Relaxed structures from a DFT study of amorphous Ir80Al20; melt-quenched

They can include metastable forms, forms that only their symmetry keeps from distorting, and reference structures, such as a clean host or a free molecule. Many lattices were held, and may come from another functional. Learned potentials proposed many of the starting structures, and made any amorphous part.

A cell of the glass (28 Al and 112 Ir atoms), relaxed in PBEsol with its volume free:
140
Lattice="12.6614 0 0 0 12.6614 0 0 0 12.6614" pbc="T T T"
Ir 12.136 2.895 0.262
Ir 8.065 5.636 0.339
Al 3.64 7.901 0.348
Ir 9.187 7.988 0.429
Ir 11.679 8.623 0.372
Ir 6.119 3.858 0.547
Ir 0.929 0.82 0.738
Ir 3.31 3.698 0.722
Ir 11.318 6.012 0.652
Ir 6.45 7.816 0.676
Ir 12.613 11.044 0.727
Ir 6.25 12.184 0.678
Al 10.199 10.635 0.812
Ir 1.229 7.271 0.937
Ir 10.872 0.624 1.013
Ir 7.787 1.732 0.98
Ir 9.739 3.719 1.011
Al 0.954 4.762 0.97
Ir 7.849 10.132 1.026
Ir 3.241 12.269 1.102
Ir 4.634 5.901 1.272
Ir 4.686 9.937 1.298
Al 2.141 9.979 1.308
Ir 4.913 1.738 1.412
Ir 8.797 12.201 2.536
Al 2.471 1.962 2.607
Ir 11.689 4.347 2.634
Ir 9.47 5.848 2.616
Ir 2.594 5.383 2.711
Ir 6.796 5.811 2.656
Al 10.876 7.904 2.655
Ir 12.454 1.823 2.811
Al 4.968 3.838 2.813
Ir 8.115 8.197 2.792
Al 7.991 3.661 2.867
Ir 2.791 8.091 2.95
Ir 0.225 9.313 2.875
Al 4.879 12.553 2.917
Ir 9.741 1.887 2.973
Al 11.493 11.994 2.985
Ir 1.289 12.103 3.037
Ir 6.586 10.894 3.17
Ir 0.38 6.576 3.311
Al 5.626 8.628 3.252
Ir 6.975 1.433 3.531
Ir 10.016 10.069 3.638
Ir 3.661 10.567 3.656
Ir 4.666 6.477 3.931
Ir 1.114 3.797 4.149
Ir 4.441 1.879 4.343
Al 11.083 3.06 4.752
Ir 9.637 7.47 4.819
Ir 6.393 3.804 4.914
Ir 3.642 4.298 4.905
Al 2.727 0.042 4.962
Ir 10.124 0.09 4.969
Ir 8.815 4.954 5.022
Ir 11.42 5.539 5.045
Ir 7.016 6.863 5.043
Al 1.767 9.698 5.027
Ir 7.869 9.402 5.068
Ir 12.286 10.977 5.124
Ir 2.17 6.542 5.168
Al 7.743 11.99 5.162
Ir 0.319 0.987 5.255
Ir 5.111 12.01 5.337
Ir 8.649 2.304 5.391
Ir 12.428 8.135 5.388
Ir 3.968 8.518 5.425
Ir 2.452 2.426 6.132
Al 10.32 9.605 6.101
Ir 6.297 1.477 6.307
Al 4.835 6.127 6.546
Ir 0.127 3.652 6.595
Al 6.002 9.598 6.579
Ir 10.879 1.784 6.852
Ir 1.358 11.773 6.952
Ir 10.215 4.421 7.136
Ir 7.124 5.07 7.083
Ir 0.377 6.212 7.107
Ir 3.637 10.583 7.075
Ir 2.592 4.888 7.185
Ir 2.004 8.249 7.24
Ir 4.874 3.461 7.285
Ir 10.614 7.183 7.254
Ir 8.034 7.868 7.26
Ir 8.592 0.456 7.365
Ir 3.836 0.665 7.375
Ir 10.878 11.823 7.391
Ir 8.431 10.495 7.49
Ir 12.514 9.777 7.563
Ir 6.178 11.878 7.708
Al 8.153 2.944 7.814
Ir 0.723 1.404 7.899
Ir 4.521 8.168 8.061
Ir 10.246 9.222 8.847
Ir 8.923 5.992 8.874
Ir 6.425 6.57 8.947
Ir 2.682 2.95 8.978
Al 5.561 1.387 9.062
Ir 4.122 5.343 9.215
Ir 11.466 5.615 9.176
Ir 0.073 7.863 9.229
Ir 6.847 9.255 9.236
Ir 2.019 10.194 9.197
Ir 12.538 3.34 9.332
Al 4.657 10.608 9.342
Ir 0.101 11.87 9.298
Ir 10.934 1.149 9.36
Al 2.663 0.284 9.507
Ir 6.448 3.789 9.528
Ir 1.476 5.436 9.476
Ir 9.934 3.535 9.605
Ir 9.338 11.755 9.587
Ir 2.692 7.732 9.841
Ir 8.172 1.46 9.871
Ir 6.789 11.929 10.239
Al 11.675 9.915 10.717
Ir 5.114 7.771 10.806
Ir 0.423 1.332 10.878
Al 4.255 3.463 10.933
Ir 7.857 7.279 10.945
Ir 10.557 7.542 10.871
Ir 8.798 9.713 11.086
Ir 4.449 12.176 11.348
Ir 1.466 3.682 11.395
Al 9.986 5.187 11.385
Al 5.965 5.562 11.419
Al 0.281 6.418 11.421
Ir 3.52 9.79 11.424
Ir 11.225 12.187 11.368
Ir 1.125 9.003 11.538
Ir 1.767 11.736 11.503
Ir 6.026 1.712 11.576
Ir 8.091 3.451 11.562
Al 10.051 1.914 11.669
Ir 3.118 5.842 11.672
Ir 6.133 9.966 11.761
Ir 2.978 1.514 11.925
Ir 8.686 12.316 12.135

A cell of the glass (28 Al and 112 Ir atoms), relaxed in PBEsol with its volume free:
140
Lattice="12.6473 0 0 0 12.6473 0 0 0 12.6473" pbc="T T T"
Ir 3.081 9.554 0.025
Al 9.409 0.439 0.051
Ir 4.897 3.081 0.149
Ir 1.002 3.176 0.139
Al 6.902 11.907 0.114
Ir 6.995 6.724 0.246
Ir 6.933 9.48 0.202
Ir 11.292 9.485 0.245
Ir 7.232 1.781 0.339
Ir 0.317 5.663 0.699
Ir 2.961 4.781 0.831
Ir 1.001 10.822 0.85
Ir 4.762 7.879 1.109
Ir 7.858 4.124 1.232
Al 10.467 4.233 1.159
Ir 0.717 0.756 1.252
Al 1.002 8.291 1.254
Ir 9.166 10.935 1.253
Ir 5.082 0.556 1.395
Al 2.99 2.034 1.362
Ir 8.934 8.274 1.362
Al 5.427 5.134 1.735
Ir 4.781 10.601 1.675
Ir 11.454 7.471 1.866
Ir 9.456 2.022 1.976
Ir 11.186 12.443 2.295
Ir 2.797 12.228 2.437
Ir 7.532 0.312 2.518
Ir 11.978 2.593 2.495
Ir 9.268 5.976 2.539
Al 7.093 10.446 2.518
Al 3.068 6.611 2.567
Ir 6.049 2.587 2.676
Al 1.316 4.263 2.652
Ir 6.896 7.153 2.793
Ir 2.876 9.136 2.757
Ir 10.957 9.833 2.935
Ir 11.775 5.288 3.22
Ir 3.682 3.595 3.336
Al 0.646 10.65 3.255
Ir 1.645 1.846 3.513
Ir 7.271 4.703 3.68
Al 5.299 8.775 3.69
Ir 0.788 7.494 3.83
Ir 8.516 9.054 3.936
Ir 9.275 11.604 3.855
Ir 4.948 5.75 4.204
Ir 10.624 7.464 4.221
Ir 10.464 1.349 4.273
Ir 4.27 11.124 4.294
Ir 4.038 1.131 4.352
Ir 8.136 2.376 4.391
Al 10.128 4.086 4.566
Ir 2.267 5.428 4.704
Al 6.375 0.758 4.768
Ir 11.655 11.738 4.902
Ir 1.88 12.239 4.857
Ir 0.252 3.617 5.004
Ir 8.347 6.615 5.031
Ir 6.939 11.082 5
Ir 3.541 7.691 5.105
Ir 1.942 9.703 5.175
Ir 5.538 3.354 5.32
Ir 12.046 9.197 5.52
Al 0.087 1.191 5.554
Ir 2.808 3.001 5.774
Ir 12.048 5.976 5.762
Ir 9.484 10.304 6.118
Ir 8.799 0.179 6.151
Ir 8.115 4.313 6.222
Al 7.499 8.625 6.172
Ir 5.109 9.579 6.182
Ir 1.315 7.544 6.519
Ir 10.072 2.508 6.627
Ir 5.625 6.919 6.581
Ir 5.013 12.289 6.635
Al 3.925 5.048 6.728
Ir 10.178 7.729 6.736
Ir 7.177 2.002 6.936
Ir 2.553 0.783 7.048
Ir 0.645 11.209 7.03
Ir 1.409 4.824 7.12
Al 3.022 10.807 7.339
Ir 10.319 5.065 7.37
Ir 11.192 0.132 7.487
Ir 0.048 2.578 7.547
Ir 7.116 10.666 7.606
Ir 8 6.517 7.707
Ir 3.611 8.152 7.738
Ir 4.725 2.2 7.76
Ir 11.245 9.871 7.923
Ir 6.075 4.536 7.972
Ir 12.113 6.953 8.248
Al 8.972 1.406 8.641
Al 6.35 8.319 8.642
Ir 1.155 9.129 8.634
Al 0.813 0.508 8.746
Ir 2.419 2.957 8.695
Ir 9.264 11.514 8.684
Ir 8.918 8.847 8.797
Ir 1.975 6.568 8.974
Ir 4.798 10.259 8.96
Al 6.083 12.571 9.009
Ir 10.704 3.164 9.129
Al 8.432 4.278 9.157
Al 0.022 4.706 9.202
Al 4.51 6.197 9.282
Ir 3.579 0.389 9.418
Ir 6.744 2.335 9.526
Ir 9.928 6.466 9.63
Ir 12.359 11.146 9.868
Ir 4.559 3.738 10.028
Ir 2.392 10.966 10.146
Ir 10.858 0.707 10.199
Ir 7.019 6.202 10.176
Al 11.205 8.674 10.206
Ir 3.177 8.49 10.272
Ir 7.261 10.295 10.305
Ir 0.339 2.428 10.361
Ir 8.015 0.221 10.67
Ir 2.193 4.637 10.852
Ir 0.167 6.582 10.866
Ir 5.568 8.215 11.059
Ir 9.744 10.672 11.115
Ir 9.117 2.715 11.204
Ir 2.913 2.115 11.258
Ir 8.635 8.094 11.302
Ir 0.823 9.172 11.317
Al 1.004 0.267 11.374
Ir 5.302 0.856 11.353
Al 6.795 4.005 11.484
Ir 11.338 4.464 11.461
Ir 4.964 10.83 11.476
Ir 8.926 5.334 11.795
Ir 4.77 5.729 11.808
Ir 2.368 7.007 12.243
Al 10.717 6.958 12.27
Ir 11.633 11.988 12.339
Ir 3.089 12.315 12.491
Ir 11.353 2.053 12.584

A cell of the glass (28 Al and 112 Ir atoms), relaxed in PBEsol with its volume free:
140
Lattice="12.6717 0 0 0 12.6717 0 0 0 12.6717" pbc="T T T"
Ir 6.202 3.287 0.597
Al 5.694 8.129 0.631
Ir 4.151 12.512 0.6
Ir 8.258 4.847 0.685
Ir 8.547 0.155 0.87
Al 12.139 9.763 0.858
Ir 10.547 6.417 1.032
Ir 10.51 2.114 1.056
Ir 3.093 7.297 1.329
Ir 12.072 4.358 1.395
Ir 6.304 11.13 1.442
Ir 9.812 8.828 1.523
Ir 0.422 1.899 1.581
Ir 2.023 4.284 1.594
Ir 0.563 6.664 1.648
Ir 4.08 9.716 1.72
Ir 4.021 2.555 1.782
Ir 4.703 5.136 1.802
Ir 6.148 0.938 1.946
Ir 8.197 2.599 2.087
Ir 1.54 9.21 2.128
Ir 10.341 11.306 2.115
Ir 0.217 11.887 2.222
Ir 2.45 0.585 2.453
Al 7.001 6.114 2.47
Ir 7.348 8.721 2.471
Al 9.731 4.677 2.656
Ir 4.922 7.523 3.092
Ir 4.5 11.767 3.243
Al 5.968 3.315 3.301
Al 7.86 11.589 3.334
Ir 9.716 0.808 3.36
Ir 11.439 2.955 3.504
Ir 9.077 7.026 3.523
Al 11.524 7.097 3.462
Ir 12.088 9.581 3.539
Al 2.157 2.948 3.683
Ir 0.449 4.972 3.732
Ir 3.058 5.626 3.725
Ir 9.451 9.715 3.954
Al 5.721 9.794 4
Ir 1.353 7.482 4.13
Al 1.767 11.446 4.081
Ir 4.389 1.452 4.169
Ir 0.447 1.086 4.332
Ir 7.215 1.338 4.286
Ir 3.209 9.459 4.3
Al 8.985 3.002 4.522
Ir 5.506 5.373 4.495
Ir 11.319 11.788 4.64
Ir 10.693 5.072 5.001
Ir 6.661 7.645 5.165
Ir 8.066 5.409 5.343
Ir 6.104 12.062 5.473
Ir 10.855 1.507 5.706
Ir 3.737 3.697 5.676
Al 3.956 7.378 5.707
Ir 0.905 9.457 5.704
Ir 7.607 9.983 5.737
Ir 8.878 12.364 5.67
Al 2.259 1.548 5.903
Ir 12.662 3.408 5.863
Ir 3.593 11.82 5.852
Ir 6.475 3.329 5.952
Ir 1.648 5.436 5.964
Al 9.236 7.635 5.976
Ir 10.999 9.493 6.008
Ir 12.199 7.015 6.08
Ir 0.983 11.958 6.447
Ir 5.009 9.626 6.492
Ir 4.787 1.403 6.734
Ir 9.185 3.511 6.852
Ir 6.051 5.796 7.023
Ir 7.371 1.136 7.196
Al 11.174 11.817 7.207
Ir 1.797 7.678 7.323
Ir 11.064 5.135 7.54
Ir 2.623 10.177 7.603
Ir 0.078 1.44 7.679
Ir 1.966 3.416 7.741
Ir 3.543 5.728 7.659
Ir 6.939 8.222 7.732
Ir 9.09 9.701 7.867
Ir 8.548 6.033 8.046
Ir 6.802 11.04 7.963
Ir 4.882 3.575 8.118
Ir 10.781 7.789 8.07
Ir 0.031 9.836 8.109
Ir 2.756 0.674 8.203
Al 10.319 1.672 8.229
Al 7.31 3.772 8.395
Ir 9.056 12.267 8.437
Al 0.624 5.641 8.466
Ir 4.241 8.182 8.625
Ir 5.371 0.444 9.064
Ir 12.183 3.468 9.225
Ir 4.607 10.739 9.204
Al 1.319 11.678 9.294
Ir 9.565 3.56 9.59
Ir 6.212 6.504 9.625
Ir 11.613 12.45 9.681
Ir 7.598 1.505 9.798
Ir 2.283 6.886 9.788
Al 10.717 9.961 9.8
Ir 12.637 7.968 9.914
Ir 3.627 2.364 10.005
Ir 10.713 5.997 9.972
Ir 8.734 7.916 9.955
Al 4.135 5.186 10.057
Al 6.265 8.984 10.236
Ir 8.248 10.528 10.184
Ir 1.074 1.465 10.293
Ir 2.477 9.487 10.26
Ir 1.757 4.21 10.388
Ir 6.136 3.719 10.578
Ir 3.356 12.434 10.719
Ir 8.245 5.434 10.823
Al 9.257 0.1 11.025
Ir 11.046 1.931 11.057
Ir 0.131 10.548 11.234
Ir 4.268 7.613 11.31
Al 5.381 1.536 11.627
Ir 6.717 12.169 11.647
Ir 10.815 8.108 11.741
Ir 4.814 10.307 11.818
Ir 12.477 5.909 11.864
Ir 8.472 2.531 12.014
Al 0.219 3.25 12.042
Ir 10.418 4.294 11.986
Ir 3.889 4.005 12.22
Al 2.317 5.897 12.181
Ir 10.032 10.616 12.212
Ir 6.04 5.837 12.269
Ir 1.09 8.252 12.265
Al 2.596 1.954 12.439
Ir 7.591 9.761 12.535
Ir 8.321 7.352 12.566
Ir 1.35 12.607 12.61
Al 2.413 10.416 12.665
Ir 11.505 12.624 12.655
